Relaxed structures from a DFT study of a Si dangling bond (backed by two N and one O) near the interface of Si4O5N2 on Si(001)

They can include metastable forms and reference structures, such as a clean host or a free molecule. Learned potentials proposed many of the starting structures, and made any amorphous part.

A reaction's end (ClH6N22O54Si154, net moment 1 μB), relaxed in r2SCAN:
237
Lattice="11.5491 0 0 0 11.5491 0 -0.5436 -0.5228 28.8671" pbc="T T T"
O 10.885 7.279 0.172
O 3.282 11.335 0.329
O 0.372 11.361 0.299
Si 10.276 11.426 0.501
Si 9.283 3.846 0.587
O 5.15 6.034 0.602
Si 4.924 11.259 0.63
Si 2.188 3.573 0.673
Si 4.558 7.54 0.658
Si 5.198 3.3 0.847
Si 9.441 7.452 1.007
Si 2.258 7.589 1.02
Si 1.822 11.359 1.12
Si 9.544 1.792 1.822
O 5.541 8.083 1.839
Si 1.775 5.534 2.035
Si 9.535 9.585 1.961
Si 5.474 1.461 2.139
Si 5.466 5.251 2.052
Si 1.822 1.832 2.237
Si 9.354 5.524 2.239
Si 5.518 9.673 2.29
Si 1.802 9.429 2.377
Si 7.57 1.722 3.271
Si 11.339 1.863 3.416
Si 7.376 5.613 3.435
Si 11.384 5.565 3.433
Si 7.602 9.658 3.392
Si 3.636 5.566 3.511
Si 11.323 9.458 3.513
Si 3.685 1.727 3.632
Si 3.672 9.572 3.74
Si 7.486 3.651 4.741
Si 7.489 7.619 4.712
Si 7.574 -0.064 4.824
Si 11.343 7.504 4.815
Si 11.353 11.45 4.784
Si 3.69 3.689 4.916
Si 11.366 3.707 4.862
Si 3.688 7.519 4.875
Si 3.633 11.451 5.054
Si 9.399 7.537 6.14
Si 9.47 -0.105 6.196
Si 1.737 3.685 6.235
Si 5.634 3.672 6.219
Si 9.405 3.701 6.167
Si 1.726 7.537 6.186
Si 5.631 7.561 6.187
Si 5.65 11.427 6.224
Si 1.659 -0.112 6.253
Si 9.414 5.632 7.54
Si 1.705 9.477 7.533
Si 9.441 9.48 7.514
Si 1.72 1.783 7.611
Si 5.623 1.766 7.595
Si 9.451 1.794 7.573
Si 1.741 5.63 7.574
Si 5.644 5.629 7.55
Si 5.614 9.483 7.555
Si 3.677 1.753 8.919
Si 7.534 1.759 8.946
Si 3.695 5.635 8.911
Si 7.529 5.631 8.947
Si 11.352 5.633 8.92
Si 3.645 9.497 8.868
Si 7.536 9.489 8.913
Si 11.357 9.486 8.903
Si 11.363 1.78 8.957
Si 3.661 7.597 10.249
Si -0.17 -0.162 10.309
Si 3.663 -0.168 10.281
Si 7.528 -0.161 10.322
Si -0.172 3.699 10.288
Si 3.688 3.679 10.255
Si 7.523 3.684 10.274
Si -0.169 7.585 10.268
Si 7.534 7.579 10.281
Si 9.442 3.647 11.61
Si 1.775 3.66 11.626
Si 5.6 3.687 11.626
Si 9.47 7.601 11.624
Si 5.583 7.659 11.605
Si 1.77 -0.173 11.684
Si 5.568 -0.162 11.661
Si 9.465 -0.158 11.681
Si 1.753 7.557 11.651
Si 9.496 5.611 12.842
Si 5.54 5.696 12.846
Si 1.755 1.758 13.048
Si 5.571 1.759 13.011
Si 9.456 1.764 13.044
Si 1.77 5.583 12.958
Si 1.811 9.459 13.075
Si 5.622 9.518 13.108
Si 9.459 9.486 13.069
Si 7.525 5.784 14.028
Si -0.191 5.428 14.248
Si 3.701 5.665 14.316
Si -0.171 1.709 14.429
Si 7.496 1.727 14.366
Si 3.679 1.815 14.427
Si -0.143 9.408 14.395
Si 3.72 9.451 14.523
Si 7.568 9.619 14.507
Si 7.354 3.865 15.263
Si -0.098 7.35 15.526
Si 7.55 7.546 15.59
Si -0.187 -0.239 15.791
Si 3.732 -0.101 15.797
Si -0.22 3.603 15.839
Si 3.639 3.798 15.759
Si 3.744 7.466 15.878
Si 7.639 -0.015 16.034
Si 9.107 3.856 16.708
Si 5.662 4.436 16.796
Si 9.514 7.069 16.767
Si 5.797 6.79 16.938
Si 1.702 6.858 16.946
Si 1.741 0.154 17.005
H 1.728 1.652 17.048
Si 1.747 4.339 17.112
Si 5.594 -0.04 17.263
N 9.314 5.413 17.402
Si 9.69 -0.048 17.47
O 8.34 2.733 17.704
O 5.404 10.078 18.117
O 1.367 7.828 18.238
O 6.1 3.939 18.342
N 5.69 1.341 18.396
N 9.817 7.611 18.404
O 9.512 10.21 18.441
O 10.237 1.107 18.538
O 6.289 6.962 18.499
Si 6.961 2.576 18.564
O 2.056 3.657 18.596
Si 9.727 5.986 18.94
Si 1.861 -0.089 19.334
Si 9.426 8.913 19.405
N 3.604 -0.108 19.45
O 11.151 5.414 19.468
O 3.429 8.663 19.518
Si 4.461 9.92 19.456
Si 1.822 8.358 19.691
Si 4.575 1.296 19.754
N 1.049 1.443 19.94
Si 7.157 7.045 19.867
Si 10.871 1.297 20.038
O 7.537 2.266 20.036
N 7.84 8.635 19.986
Si 1.928 2.985 20.081
N 8.502 5.91 20.109
N 1.206 9.973 20.072
N 3.451 2.375 20.656
O 1.379 7.078 20.684
O 5.465 9.693 20.699
O 7.629 -0.34 20.768
Si 0.457 5.682 20.83
O 10.397 8.999 20.754
O 10.603 -0.031 20.906
O 10.208 2.495 20.92
H 6.163 6.83 20.919
O 1.337 4.269 20.99
Si 7.051 9.719 21.023
Si 7.153 1.158 21.171
Si -0.096 10.176 21.197
N 5.48 1.21 21.272
Si 9.01 5.646 21.723
N 10.748 5.863 22.036
Si 4.013 1.483 22.094
O 8.611 4.151 22.189
Si 9.278 2.687 22.261
Cl 3.35 11.062 22.256
O 8.057 1.623 22.422
H 1.237 1.819 22.427
O 8.076 6.684 22.551
O 7.3 9.255 22.568
O 0.472 10.349 22.715
Si 7.2 7.812 23.305
O 5.605 7.446 23.362
O 3.867 1.977 23.628
O 10.135 2.53 23.61
Si 10.938 6.16 23.73
H 1.22 4.71 23.769
O 10.757 7.741 24.09
Si 0.898 10.905 24.218
H 7.04 4.392 24.334
N 0.841 5.466 24.327
O 3.183 8.109 24.347
O 9.616 5.529 24.455
O -0.141 0.517 24.598
O 2.307 0.041 24.651
Si 4.669 7.53 24.684
N 7.801 7.756 24.912
Si 3.505 1.062 24.984
Si 10.392 1.696 24.967
N 7.08 4.964 25.165
N 0.814 9.486 25.159
Si 8.358 6.093 25.314
O 4.845 0.28 25.447
O 4.572 6.041 25.365
Si 10.845 8.755 25.363
O 9.73 9.922 25.451
O 9.104 0.963 25.625
Si 2.151 8.524 25.556
N 5.343 8.628 25.824
O 10.962 2.766 26.023
Si 1.322 5.571 25.984
Si 7.025 8.843 26.029
N 7.221 10.567 26.023
O 3.028 2.043 26.165
Si 5.71 5.172 26.167
O 1.761 7.103 26.23
Si 8.844 11.037 26.251
O 2.473 4.536 26.45
Si 5.885 -0.069 26.663
O 10.829 7.92 26.742
O 2.925 9.394 26.664
N 5.089 3.71 26.819
N 8.837 6.156 26.943
N -0.026 5.26 27.014
Si 3.399 3.352 27.06
Si 4.42 9.11 27.177
O 6.445 1.312 27.304
Si -0.408 3.621 27.374
O 6.264 6.07 27.411
Si 10.424 6.507 27.434
O 7.441 8.4 27.544
O 9.186 11.032 27.842
Si 6.068 2.773 27.936
Si 7.603 6.815 27.946
N 5.071 10.542 27.891
O 0.733 2.85 28.205
O 4.344 7.895 28.224
O 9.9 3.612 28.375
O 7.437 3.448 28.466
H 1.187 7.304 28.534
N 3.189 3.022 28.766

A reaction's end (ClH6N22O54Si154, net moment 1 μB), relaxed in HSE06:
237
Lattice="11.5491 0 0 0 11.5491 0 -0.5436 -0.5228 28.8671" pbc="T T T"
O 10.917 7.298 0.131
O 0.392 11.331 0.344
O 3.304 11.296 0.36
Si 9.31 3.814 0.569
O 5.142 6.018 0.611
Si 10.301 11.394 0.555
Si 2.211 3.547 0.652
Si 4.56 7.524 0.684
Si 4.943 11.226 0.66
Si 5.186 3.28 0.82
Si 9.486 7.429 0.993
Si 2.266 7.572 1.062
Si 1.847 11.334 1.151
Si 9.57 1.777 1.839
O 5.552 8.058 1.86
Si 5.467 5.225 2.047
Si 1.801 5.502 2.044
Si 9.557 9.551 1.987
Si 5.483 1.455 2.138
Si 1.85 1.821 2.241
Si 9.39 5.498 2.222
Si 5.531 9.643 2.318
Si 1.817 9.411 2.415
Si 7.583 1.713 3.27
Si 11.365 1.855 3.424
Si 11.406 5.541 3.437
Si 7.398 5.593 3.414
Si 7.619 9.634 3.406
Si 3.652 5.549 3.522
Si 11.337 9.44 3.541
Si 3.704 1.717 3.641
Si 3.69 9.553 3.767
Si 7.499 3.642 4.737
Si 7.5 7.593 4.712
Si 7.584 -0.073 4.822
Si 11.356 7.479 4.824
Si 11.364 11.443 4.791
Si 3.703 3.676 4.927
Si 11.381 3.693 4.873
Si 3.698 7.498 4.89
Si 3.644 11.444 5.064
Si 9.406 7.521 6.142
Si 9.478 -0.108 6.195
Si 1.749 3.678 6.245
Si 5.649 3.668 6.222
Si 9.413 3.694 6.168
Si 1.734 7.523 6.196
Si 5.643 7.546 6.191
Si 5.662 11.422 6.226
Si 1.667 11.432 6.258
Si 9.417 5.622 7.545
Si 1.707 9.471 7.534
Si 9.445 9.474 7.506
Si 1.722 1.777 7.616
Si 5.628 1.763 7.596
Si 9.453 1.789 7.573
Si 1.744 5.622 7.586
Si 5.649 5.621 7.558
Si 5.618 9.477 7.55
Si 3.679 1.753 8.918
Si 7.537 1.758 8.944
Si 3.698 5.633 8.918
Si 11.352 5.63 8.927
Si 3.647 9.497 8.864
Si 7.54 9.491 8.904
Si 11.356 9.486 8.899
Si 11.363 1.78 8.959
Si 7.533 5.63 8.952
Si 3.657 7.602 10.247
Si -0.177 -0.161 10.307
Si 3.657 -0.168 10.278
Si 7.523 -0.161 10.315
Si -0.177 3.697 10.293
Si 3.683 3.677 10.256
Si 7.521 3.682 10.273
Si -0.176 7.59 10.266
Si 7.532 7.588 10.274
Si 9.435 3.649 11.612
Si 1.769 3.664 11.629
Si 5.596 3.687 11.619
Si 1.744 7.569 11.645
Si 9.462 7.618 11.62
Si 5.581 7.673 11.596
Si 1.761 -0.166 11.68
Si 5.563 -0.157 11.651
Si 9.454 -0.151 11.676
Si 9.478 5.625 12.826
Si 5.534 5.705 12.82
Si 1.755 5.598 12.948
Si 1.742 1.762 13.05
Si 5.561 1.761 13.003
Si 9.439 1.766 13.046
Si 1.797 9.469 13.074
Si 5.611 9.532 13.102
Si 9.445 9.502 13.069
Si 7.508 5.789 14.015
Si -0.217 5.457 14.229
Si 3.7 5.686 14.283
Si -0.189 1.72 14.429
Si 7.475 1.732 14.367
Si 3.672 1.817 14.421
Si -0.159 9.434 14.396
Si 3.707 9.466 14.516
Si 7.55 9.638 14.504
Si 7.322 3.874 15.256
Si -0.133 7.375 15.519
Si 7.516 7.555 15.564
Si 3.617 3.822 15.71
Si -0.191 -0.218 15.807
Si 3.725 -0.093 15.805
Si -0.272 3.636 15.805
Si 3.737 7.476 15.852
Si 7.613 -0.002 16.046
Si 9.057 3.879 16.718
Si 5.622 4.456 16.774
Si 9.466 7.092 16.751
Si 5.78 6.804 16.937
Si 1.687 6.889 16.904
Si 1.741 0.212 17.015
H 1.719 1.709 16.982
Si 1.704 4.383 17.01
Si 5.566 -0.029 17.298
N 9.262 5.443 17.397
Si 9.669 -0.015 17.473
O 8.292 2.759 17.723
O 1.393 7.855 18.207
O 5.344 10.14 18.216
O 6.045 3.956 18.315
N 5.631 1.362 18.392
N 9.721 7.656 18.387
O 9.446 10.257 18.448
O 10.234 1.133 18.54
O 1.993 3.677 18.468
O 6.282 6.985 18.494
Si 6.898 2.597 18.564
Si 9.661 6.035 18.929
Si 1.836 -0.017 19.355
O 11.099 5.499 19.433
Si 9.362 8.958 19.404
N 3.544 -0.077 19.627
O 3.411 8.698 19.566
Si 4.418 9.972 19.562
Si 1.805 8.409 19.661
Si 4.527 1.352 19.763
Si 7.123 7.078 19.88
Si 10.859 1.339 20.041
N 1.039 1.526 19.964
O 7.432 2.294 20.05
Si 1.937 3.086 19.975
N 7.784 8.679 20.015
N 1.176 10.019 20.022
N 8.468 5.942 20.125
N 3.493 2.566 20.525
O 1.335 7.16 20.664
O 10.366 9.046 20.727
O 7.559 -0.303 20.828
O 1.354 4.394 20.832
Si 0.429 5.758 20.772
O 5.402 9.73 20.819
O 10.619 0.007 20.912
O 10.149 2.492 20.941
H 6.124 6.853 20.929
Si 7.004 9.749 21.082
Si 7.042 1.193 21.195
Si -0.102 10.198 21.162
N 5.369 1.194 21.283
Si 9.02 5.665 21.726
N 10.757 5.915 22.014
Si 3.907 1.648 22.076
O 8.656 4.175 22.232
Si 9.222 2.67 22.288
O 7.937 1.691 22.434
H 1.016 1.997 22.403
O 8.088 6.689 22.568
O 7.302 9.261 22.609
O 0.551 10.364 22.649
Cl 1.402 2.851 23.283
Si 7.218 7.812 23.327
O 5.63 7.432 23.38
O 10.059 2.374 23.62
O 4.205 1.924 23.667
H 1.654 5.69 23.702
Si 10.949 6.252 23.704
O 10.689 7.844 23.981
Si 1.013 10.864 24.15
O 2.507 -0.046 24.307
H 7.091 4.364 24.33
N 0.873 5.652 24.346
O 3.218 8.035 24.374
O 9.688 5.57 24.473
O -0.008 0.463 24.642
Si 4.713 7.489 24.713
Si 3.627 0.995 24.902
N 7.818 7.737 24.93
Si 10.46 1.611 24.978
N 0.892 9.443 25.105
N 7.134 4.934 25.162
Si 8.392 6.084 25.311
Si 10.895 8.753 25.313
O 4.628 5.992 25.363
O 4.877 0.153 25.484
O 9.786 9.897 25.511
Si 2.206 8.479 25.589
O 9.195 0.893 25.686
N 5.37 8.588 25.858
O 11.004 2.73 25.995
Si 1.359 5.581 26.006
O 3.073 1.947 26.093
Si 7.05 8.806 26.061
N 7.266 10.523 26.069
Si 5.758 5.119 26.164
O 1.907 7.07 26.346
Si 8.888 10.987 26.312
O 2.473 4.457 26.373
O 10.921 7.833 26.635
Si 5.921 -0.123 26.699
O 2.968 9.409 26.654
N 5.112 3.658 26.793
N 8.868 6.139 26.937
Si 3.412 3.278 26.989
N 0.001 5.221 26.993
Si 4.444 9.088 27.203
O 6.459 1.272 27.315
Si -0.392 3.582 27.347
O 6.303 6.004 27.422
Si 10.458 6.481 27.402
O 7.454 8.349 27.569
Si 6.076 2.733 27.933
N 5.108 10.501 27.935
O 9.2 10.976 27.904
Si 7.633 6.766 27.95
O 0.719 2.817 28.218
O 9.892 3.581 28.32
O 4.335 7.881 28.25
O 7.437 3.398 28.491
H 1.197 7.292 28.579
N 3.193 2.98 28.709

A reaction's end (ClH6N22O54Si154, net moment 1 μB), relaxed in HSE06:
237
Lattice="11.5491 0 0 0 11.5491 0 -0.5436 -0.5228 28.8671" pbc="T T T"
O 10.932 7.252 0.151
O 0.404 11.32 0.362
O 3.317 11.287 0.387
Si 10.31 11.393 0.528
Si 2.209 3.531 0.636
Si 9.313 3.807 0.561
O 5.156 5.992 0.63
Si 4.581 7.501 0.695
Si 4.958 11.202 0.667
Si 5.179 3.255 0.809
Si 9.492 7.408 0.983
Si 2.279 7.556 1.041
Si 1.856 11.323 1.159
Si 9.575 1.768 1.835
O 5.547 8.032 1.897
Si 1.804 5.491 2.041
Si 9.556 9.539 1.968
Si 5.491 1.439 2.146
Si 5.47 5.193 2.058
Si 9.391 5.486 2.226
Si 1.851 1.817 2.25
Si 5.531 9.62 2.339
Si 1.82 9.385 2.412
Si 7.59 1.704 3.27
Si 11.364 1.846 3.423
Si 11.408 5.531 3.433
Si 7.401 5.574 3.42
Si 7.627 9.624 3.406
Si 3.649 5.53 3.522
Si 11.333 9.436 3.527
Si 3.708 1.706 3.642
Si 3.68 9.538 3.776
Si 7.502 3.629 4.745
Si 7.502 7.582 4.711
Si 7.587 -0.084 4.824
Si 11.357 7.474 4.82
Si 11.364 11.432 4.793
Si 3.7 3.664 4.935
Si 11.38 3.688 4.876
Si 3.696 7.48 4.896
Si 3.642 11.43 5.071
Si 9.407 7.517 6.14
Si 9.477 -0.113 6.198
Si 1.746 3.671 6.248
Si 5.649 3.66 6.223
Si 9.416 3.688 6.171
Si 1.73 7.519 6.196
Si 5.644 7.541 6.19
Si 5.663 11.416 6.226
Si 1.662 11.427 6.263
Si 9.419 5.619 7.544
Si 1.708 9.464 7.539
Si 9.444 9.469 7.507
Si 1.719 1.772 7.622
Si 5.624 1.758 7.599
Si 9.454 1.785 7.576
Si 1.74 5.617 7.586
Si 5.644 5.616 7.557
Si 5.616 9.472 7.551
Si 3.676 1.751 8.921
Si 7.534 1.756 8.943
Si 3.694 5.634 8.916
Si 7.531 5.631 8.946
Si 11.349 5.632 8.928
Si 3.648 9.496 8.869
Si 7.536 9.49 8.903
Si 11.352 9.486 8.901
Si 11.359 1.777 8.963
Si 3.653 7.599 10.249
Si -0.178 -0.161 10.309
Si 3.652 -0.166 10.282
Si 7.519 -0.16 10.313
Si -0.179 3.698 10.291
Si 3.674 3.679 10.255
Si 7.515 3.684 10.266
Si -0.178 7.589 10.267
Si 7.526 7.585 10.27
Si 1.764 3.668 11.633
Si 5.591 3.692 11.615
Si 9.429 3.653 11.607
Si 1.74 7.575 11.649
Si 9.454 7.623 11.617
Si 5.578 7.675 11.597
Si 1.755 -0.162 11.686
Si 5.56 -0.152 11.654
Si 9.448 -0.147 11.673
Si 9.47 5.629 12.82
Si 5.521 5.706 12.819
Si 1.748 5.604 12.95
Si 5.554 1.772 13.002
Si 9.434 1.772 13.039
Si 1.738 1.767 13.054
Si 1.794 9.474 13.078
Si 5.605 9.536 13.099
Si 9.436 9.507 13.065
Si 7.499 5.793 14.014
Si -0.228 5.463 14.231
Si 3.69 5.691 14.291
Si -0.2 1.727 14.432
Si 7.472 1.741 14.367
Si 3.668 1.824 14.428
Si -0.17 9.443 14.394
Si 3.706 9.477 14.52
Si 7.542 9.654 14.504
Si 7.309 3.882 15.257
Si -0.145 7.383 15.515
Si 7.5 7.566 15.552
Si 3.606 3.829 15.72
Si -0.2 -0.212 15.801
Si 3.726 -0.085 15.809
Si -0.282 3.646 15.805
Si 3.727 7.486 15.854
Si 7.6 0.016 16.047
Si 9.042 3.891 16.732
Si 9.448 7.109 16.749
Si 5.615 4.466 16.786
H 1.71 1.71 16.928
Si 5.772 6.82 16.944
Si 1.672 6.902 16.91
Si 1.735 0.213 17.003
Si 1.69 4.389 17.033
Si 5.561 -0.003 17.324
N 9.249 5.461 17.388
Si 9.66 0 17.477
O 8.278 2.778 17.727
O 1.373 7.892 18.186
O 5.367 10.144 18.201
O 6.045 3.976 18.316
N 5.632 1.381 18.402
N 9.684 7.683 18.372
O 9.418 10.269 18.433
O 10.214 1.143 18.531
O 1.958 3.676 18.468
O 6.287 7.014 18.486
Si 6.888 2.609 18.591
Si 9.644 6.063 18.927
Si 1.839 0.01 19.347
O 11.091 5.557 19.411
Si 9.345 8.982 19.41
O 3.405 8.717 19.52
Si 4.414 9.992 19.541
N 3.552 -0.06 19.552
Si 1.799 8.442 19.647
Si 4.515 1.377 19.802
N 1.023 1.527 19.894
Si 7.114 7.109 19.889
Si 10.862 1.347 20.038
Si 1.911 3.088 20.004
N 7.771 8.71 20.03
N 1.176 10.047 20.012
O 7.424 2.32 20.071
N 8.455 5.966 20.119
N 3.464 2.572 20.495
O 1.321 7.202 20.643
O 10.37 9.062 20.711
O 1.336 4.442 20.786
Si 0.427 5.794 20.758
O 5.381 9.735 20.808
O 7.515 -0.264 20.854
O 10.609 0.016 20.906
O 10.138 2.51 20.903
H 6.103 6.875 20.922
Si 6.978 9.785 21.094
Si 6.985 1.24 21.237
Si -0.098 10.217 21.161
N 5.323 1.265 21.315
Si 9.017 5.675 21.72
H 3.013 0.452 22.003
N 10.75 5.921 22
Si 3.753 1.712 22.123
O 8.653 4.184 22.211
Si 9.237 2.682 22.265
O 7.949 1.712 22.446
O 8.087 6.713 22.549
O 7.276 9.277 22.619
O 0.544 10.344 22.654
Cl 1.832 2.692 22.966
Si 7.218 7.82 23.323
O 5.64 7.413 23.391
O 10.118 2.414 23.583
O 4.329 1.785 23.687
Si 10.974 6.175 23.697
H 1.22 4.684 23.755
O 10.793 7.752 24.073
Si 1.031 10.872 24.143
H 7.084 4.358 24.337
N 0.863 5.475 24.296
O 2.536 -0.112 24.367
O 9.653 5.542 24.425
O 3.25 8.072 24.372
O 0.027 0.483 24.632
Si 4.722 7.487 24.717
Si 3.664 0.946 24.902
Si 10.493 1.627 24.932
N 7.834 7.736 24.924
N 0.904 9.461 25.124
N 7.128 4.934 25.166
Si 8.398 6.075 25.294
O 4.624 6.001 25.396
Si 10.932 8.739 25.351
O 4.875 0.083 25.549
O 9.803 9.879 25.488
O 9.222 0.892 25.634
Si 2.21 8.475 25.566
Si 1.358 5.521 25.94
N 5.394 8.576 25.871
O 11.014 2.736 25.982
O 3.108 1.903 26.106
Si 7.075 8.8 26.06
N 7.295 10.515 26.086
Si 5.76 5.116 26.169
O 1.829 7.041 26.232
Si 8.92 10.991 26.273
O 2.477 4.427 26.379
Si 5.944 -0.151 26.724
O 10.919 7.879 26.721
O 2.967 9.326 26.707
N 5.119 3.65 26.802
N 8.893 6.132 26.923
Si 3.42 3.246 26.964
N 0.021 5.216 27.006
Si 4.464 9.056 27.212
O 6.474 1.25 27.347
Si -0.394 3.581 27.333
O 6.321 5.983 27.438
Si 10.482 6.477 27.407
O 7.478 8.337 27.572
Si 6.077 2.719 27.929
Si 7.655 6.752 27.932
O 9.246 11.002 27.874
N 5.133 10.463 27.966
O 0.695 2.799 28.231
O 9.882 3.569 28.306
O 4.387 7.854 28.277
O 7.424 3.391 28.518
H 1.223 7.276 28.552
N 3.189 2.959 28.706

A reaction's end (H5N22O54Si154, net moment 1 μB), relaxed in HSE06:
235
Lattice="11.5491 0 0 0 11.5491 0 -0.5436 -0.5228 28.8671" pbc="T T T"
O 10.921 7.287 0.157
O 0.395 11.349 0.324
O 3.303 11.314 0.342
Si 10.303 11.415 0.519
Si 9.303 3.83 0.568
O 5.151 6.027 0.611
Si 4.943 11.244 0.633
Si 2.199 3.562 0.66
Si 4.574 7.535 0.676
Si 5.182 3.287 0.826
Si 9.481 7.443 0.998
Si 2.276 7.58 1.039
Si 1.847 11.348 1.135
Si 9.569 1.786 1.826
O 5.556 8.071 1.858
Si 5.468 5.233 2.048
Si 1.8 5.519 2.042
Si 9.558 9.572 1.97
Si 5.482 1.458 2.135
Si 1.845 1.828 2.239
Si 9.384 5.51 2.224
Si 5.534 9.661 2.3
Si 1.818 9.42 2.393
Si 7.583 1.717 3.265
Si 11.36 1.857 3.42
Si 7.395 5.597 3.42
Si 11.404 5.553 3.434
Si 7.62 9.647 3.396
Si 3.651 5.558 3.521
Si 11.339 9.45 3.526
Si 3.701 1.722 3.638
Si 3.689 9.564 3.751
Si 7.498 3.644 4.738
Si 7.5 7.604 4.707
Si 7.584 -0.068 4.821
Si 11.355 7.492 4.819
Si 11.364 11.446 4.788
Si 3.702 3.682 4.924
Si 11.379 3.7 4.868
Si 3.699 7.511 4.884
Si 3.642 11.447 5.06
Si 9.406 7.528 6.141
Si 9.478 -0.107 6.196
Si 1.747 3.68 6.242
Si 5.647 3.669 6.221
Si 9.414 3.696 6.167
Si 1.734 7.53 6.192
Si 5.643 7.553 6.189
Si 5.66 11.424 6.224
Si 1.666 11.433 6.258
Si 9.418 5.626 7.544
Si 1.708 9.473 7.537
Si 9.444 9.476 7.51
Si 1.723 1.778 7.617
Si 5.627 1.763 7.597
Si 9.454 1.79 7.574
Si 1.745 5.625 7.583
Si 5.649 5.624 7.556
Si 5.619 9.48 7.553
Si 3.679 1.751 8.922
Si 7.537 1.757 8.946
Si 3.699 5.632 8.917
Si 11.353 5.63 8.928
Si 3.649 9.495 8.87
Si 7.539 9.489 8.911
Si 11.356 9.485 8.904
Si 11.364 1.778 8.961
Si 7.534 5.629 8.952
Si -0.176 -0.163 10.313
Si 3.659 -0.17 10.284
Si 7.524 -0.162 10.322
Si -0.176 3.695 10.295
Si 3.684 3.676 10.259
Si 7.522 3.68 10.276
Si -0.175 7.587 10.272
Si 3.659 7.597 10.252
Si 7.532 7.583 10.28
Si 9.436 3.644 11.617
Si 1.771 3.66 11.634
Si 5.597 3.683 11.626
Si 9.462 7.61 11.628
Si 5.581 7.663 11.606
Si 1.762 -0.171 11.687
Si 5.564 -0.161 11.661
Si 9.455 -0.155 11.683
Si 1.746 7.562 11.652
Si 9.48 5.617 12.836
Si 5.534 5.695 12.838
Si 5.562 1.758 13.014
Si 1.755 5.59 12.958
Si 1.745 1.757 13.057
Si 9.442 1.761 13.055
Si 1.801 9.463 13.079
Si 5.614 9.524 13.11
Si 9.447 9.496 13.077
Si 7.511 5.776 14.03
Si -0.216 5.444 14.243
Si 3.695 5.672 14.301
Si -0.184 1.713 14.438
Si 7.477 1.724 14.38
Si 3.672 1.813 14.434
Si -0.154 9.424 14.401
Si 3.711 9.458 14.525
Si 7.553 9.626 14.515
Si 7.324 3.863 15.276
Si -0.129 7.365 15.527
Si 7.526 7.542 15.579
Si 3.607 3.81 15.739
Si -0.183 -0.229 15.81
Si 3.731 -0.1 15.814
Si -0.272 3.622 15.824
Si 3.737 7.468 15.863
Si 7.613 -0.013 16.058
Si 9.058 3.862 16.744
Si 5.619 4.445 16.788
Si 9.478 7.076 16.768
Si 5.782 6.795 16.944
Si 1.688 6.877 16.917
Si 1.749 0.193 17.025
H 1.731 1.692 17.014
Si 1.694 4.375 17.05
Si 5.567 -0.038 17.319
N 9.283 5.427 17.415
Si 9.675 -0.035 17.472
O 8.286 2.754 17.759
O 1.393 7.836 18.224
O 5.334 10.126 18.224
O 6.031 3.945 18.331
N 5.635 1.343 18.432
N 9.748 7.638 18.403
O 9.46 10.236 18.447
O 10.234 1.117 18.533
O 1.953 3.717 18.538
O 6.289 6.977 18.499
Si 6.89 2.594 18.596
Si 9.688 6.016 18.948
Si 1.839 -0.044 19.365
Si 9.374 8.943 19.411
O 11.118 5.461 19.463
O 3.411 8.676 19.583
Si 4.415 9.951 19.575
N 3.547 -0.095 19.657
Si 1.805 8.377 19.683
Si 4.528 1.332 19.798
N 1.036 1.493 19.946
Si 7.133 7.072 19.883
Si 10.861 1.32 20.034
Si 1.905 3.049 20.017
N 7.79 8.677 20.014
N 1.178 9.993 20.037
O 7.404 2.313 20.095
N 8.479 5.937 20.129
N 3.476 2.548 20.545
O 1.349 7.11 20.675
O 10.368 9.029 20.742
O 7.54 -0.295 20.832
Si 0.436 5.714 20.815
O 5.406 9.714 20.826
O 10.604 -0.01 20.902
O 10.144 2.489 20.903
H 6.134 6.848 20.93
O 1.313 4.305 20.96
Si 7.008 9.748 21.08
Si 7.039 1.199 21.235
Si -0.105 10.191 21.167
N 5.358 1.202 21.343
Si 9.012 5.655 21.733
N 10.746 5.888 22.03
Si 3.867 1.658 22.083
O 8.64 4.161 22.219
Si 9.252 2.673 22.268
O 7.984 1.672 22.455
O 8.087 6.693 22.562
O 7.312 9.266 22.608
O 0.537 10.366 22.655
Si 7.222 7.815 23.323
O 5.637 7.429 23.374
O 10.163 2.437 23.571
O 4.006 2.061 23.667
H 1.231 4.719 23.733
Si 10.956 6.173 23.72
O 10.805 7.753 24.084
Si 1.017 10.895 24.137
O 2.521 -0.036 24.299
H 7.081 4.377 24.349
N 0.851 5.459 24.305
O 3.236 8.086 24.342
O 9.639 5.548 24.45
O 0.057 0.548 24.615
Si 4.713 7.51 24.699
Si 3.595 1.038 24.906
Si 10.492 1.659 24.945
N 7.826 7.752 24.924
N 0.894 9.493 25.113
N 7.115 4.954 25.176
Si 8.383 6.095 25.316
O 4.901 0.239 25.429
O 4.614 6.028 25.383
Si 10.921 8.762 25.353
Si 2.202 8.496 25.541
O 9.795 9.909 25.463
O 9.221 0.911 25.615
N 5.377 8.616 25.837
O 11.013 2.771 25.983
Si 1.345 5.542 25.957
Si 7.057 8.831 26.045
N 7.273 10.552 26.041
O 3.046 1.946 26.128
Si 5.742 5.145 26.176
O 1.809 7.069 26.204
Si 8.903 11.012 26.264
O 2.472 4.459 26.38
Si 5.922 -0.092 26.662
O 10.908 7.914 26.724
O 2.958 9.364 26.662
N 5.099 3.676 26.8
N 8.88 6.171 26.937
Si 3.404 3.286 27.007
N 0.003 5.249 27.002
Si 4.45 9.093 27.188
O 6.462 1.294 27.303
Si -0.4 3.611 27.348
O 6.309 6.025 27.428
Si 10.469 6.514 27.421
O 7.454 8.378 27.558
Si 6.068 2.748 27.934
Si 7.639 6.796 27.946
N 5.094 10.531 27.893
O 9.224 11.014 27.857
O 0.707 2.842 28.223
O 4.369 7.891 28.245
O 9.872 3.588 28.304
O 7.423 3.417 28.501
H 1.221 7.285 28.545
N 3.184 2.992 28.724
